Relaxed point defects in Tl2Ti2O7 (Fd-3m)

Each is one defect in a periodic cell, named by the atoms that it adds and removes. Nearby atoms may have rearranged, and its site needn't be the most stable one. Unless it was free, the lattice is the bulk crystal's, which may come from another functional.

One O vacancy (O55Ti16Tl16), relaxed in r2SCAN:
87
Lattice="0 10.135 0 -10.135 0 0 0 0 10.135" pbc="T T T"
Ti -7.69 7.696 0.042
Tl -0.028 0.083 0.083
Tl -2.368 7.597 0.144
O -1.066 3.808 0.698
O -8.603 4.425 0.831
O -6.149 9.109 0.994
O -3.565 9.438 1.179
O -8.733 1.267 1.267
O -1.548 1.267 1.267
O -6.745 6.334 1.267
O -3.776 6.334 1.267
O -0.754 6.334 1.267
O -3.565 3.231 1.355
O -6.149 3.56 1.54
O -8.603 8.244 1.703
O -1.066 8.861 1.836
Tl -2.368 5.071 2.39
Tl -0.028 2.451 2.451
Ti -7.69 4.973 2.491
Tl -5.195 7.485 2.537
Ti -10.099 7.543 2.626
Tl -7.498 10.099 2.569
Ti -2.472 10.108 2.561
Ti -4.841 2.684 2.684
O -3.565 1.355 3.231
O -9.073 5.925 3.223
O -8.249 3.349 3.349
O -6.149 1.54 3.56
O -1.284 3.721 3.721
O -1.066 0.698 3.808
O -6.485 5.648 3.754
O -1.433 6.698 3.795
O -3.191 8.898 3.771
O -4.28 3.863 3.863
O -6.329 8.733 3.936
O -9.531 8.443 4.226
O -4.066 6.441 4.334
O -8.603 0.831 4.425
Ti -7.69 2.491 4.973
Tl -2.368 2.39 5.071
Ti -5.164 5.082 5.082
Tl -0.293 5.124 5.124
Tl -7.642 7.529 5.139
Ti -2.709 7.614 5.055
Ti -10.099 10.043 5.125
Tl -5.195 10.132 5.184
O -6.485 3.754 5.648
O -9.073 3.223 5.925
O -1.433 8.874 5.97
O -4.066 8.335 6.227
O -6.745 1.267 6.334
O -3.776 1.267 6.334
O -0.754 1.267 6.334
O -9.018 6.334 6.334
O -6.07 6.334 6.334
O -1.985 6.334 6.334
O -4.066 4.334 6.441
O -1.433 3.795 6.698
O -9.073 9.446 6.744
O -6.485 8.914 7.021
Tl -5.195 2.537 7.485
Ti -10.099 2.626 7.543
Tl -7.642 5.139 7.529
Tl -0.293 7.545 7.545
Tl -2.368 0.144 7.597
Ti -2.709 5.055 7.614
Ti -5.164 7.586 7.586
Ti -7.69 0.042 7.696
O -8.603 1.703 8.244
O -4.066 6.227 8.335
O -9.531 4.226 8.443
O -6.329 3.936 8.733
O -4.28 8.805 8.805
O -1.066 1.836 8.861
O -3.191 3.771 8.898
O -1.433 5.97 8.874
O -6.485 7.021 8.914
O -1.284 8.947 8.947
O -6.149 0.994 9.109
O -8.249 9.32 9.32
O -3.565 1.179 9.438
O -9.073 6.744 9.446
Ti -10.099 5.125 10.043
Ti -4.841 9.985 9.985
Tl -7.498 2.569 10.099
Ti -2.472 2.561 10.108
Tl -5.195 5.184 10.132
